Relaxed structures from a DFT study of gaseous In(SiH3)3; name: tris(silyl)indium

They can include metastable forms and fragments. An ion may have rearranged or come apart. Learned potentials proposed many of the starting structures.

The neutral form of In(SiH3)3 (9 H, 1 In and 3 Si atoms, singlet), relaxed in ωB97X-D3(BJ):
13
pbc="F F F"
In -0.009 -0.004 0.01
Si -2.05 0.341 -1.478
H -3.287 -0.187 -0.838
H -1.856 -0.406 -2.754
H -2.291 1.768 -1.826
Si 1.67 1.891 0.304
H 1.029 3.022 1.035
H 2.887 1.495 1.065
H 2.112 2.413 -1.02
Si 0.373 -2.235 1.181
H 1.682 -2.816 0.768
H 0.422 -2.036 2.658
H -0.681 -3.246 0.896

The cation of In(SiH3)3 (9 H, 1 In and 3 Si atoms, charge +1, doublet), relaxed in ωB97X-D3(BJ):
13
pbc="F F F"
In 0.241 0.477 0.08
Si -2.016 -0.081 -1.151
H -2.989 -0.212 -0.045
H -1.813 -1.339 -1.9
H -2.264 1.087 -2.029
Si 1.914 2.258 0.766
H 1.437 3.553 0.234
H 1.947 2.234 2.246
H 3.207 1.847 0.174
Si 0.082 -2.18 0.382
H 0.688 -2.654 -0.882
H 0.905 -2.438 1.587
H -1.339 -2.551 0.539

The anion of In(SiH3)3 (9 H, 1 In and 3 Si atoms, charge -1, doublet), relaxed in ωB97X-D3(BJ):
13
pbc="F F F"
In -0.406 0.238 0.62
Si -2.002 0.353 -1.38
H -3.228 -0.503 -1.227
H -1.462 -0.056 -2.725
H -2.557 1.726 -1.636
Si 1.568 1.854 0.388
H 1.161 3.288 0.203
H 2.466 1.891 1.592
H 2.529 1.62 -0.749
Si 0.35 -2.157 1.12
H 1.167 -2.862 0.068
H 1.2 -2.281 2.354
H -0.783 -3.112 1.372
